Relaxed point defects in Zn4Co12N3 (Im-3m)

Each is one defect in a periodic cell, named by the atoms that it adds and removes. Nearby atoms may have rearranged, and its site needn't be the most stable one. Unless it was free, the lattice is the bulk crystal's, which may come from another functional.

One interstitial H atom (Co24HN6Zn8, net moment 28.7 μB), relaxed in r2SCAN with the lattice free:
39
Lattice="-7.374 0 0 -7.374 -7.374 0 -7.374 0 7.374" pbc="T T T"
Co -14.783 -7.353 1.782
Co -11.096 -7.353 1.815
Zn -12.936 -5.506 1.818
Zn -9.257 -5.506 1.818
Co -7.409 -3.666 1.815
Zn -9.257 -1.827 1.818
Zn -5.562 -1.827 1.818
Co -11.096 -3.666 1.876
Co -16.628 -7.353 3.657
N -14.783 -7.353 3.657
Co -12.939 -7.353 3.657
N -11.096 -7.353 3.657
Co -14.783 -5.508 3.657
Co -11.096 -5.448 3.657
Co -12.878 -3.666 3.657
Co -9.315 -3.666 3.657
N -7.409 -3.666 3.657
Co -11.096 -1.885 3.657
Co -7.409 -1.824 3.657
Co -11.096 -3.666 5.439
Co -18.47 -7.353 5.499
Co -14.783 -7.353 5.533
Zn -16.631 -5.506 5.497
Zn -12.936 -5.506 5.497
Co -14.783 -3.666 5.499
Zn -12.936 -1.827 5.497
Zn -9.257 -1.827 5.497
Co -20.346 -7.353 7.344
N -18.47 -7.353 7.344
Co -16.595 -7.353 7.344
H -14.783 -7.353 7.344
Co -18.47 -5.508 7.344
Co -14.783 -5.542 7.344
Co -16.628 -3.666 7.344
N -14.783 -3.666 7.344
Co -12.939 -3.666 7.344
N -11.096 -3.666 7.344
Co -14.783 -1.791 7.344
Co -11.096 -1.824 7.344
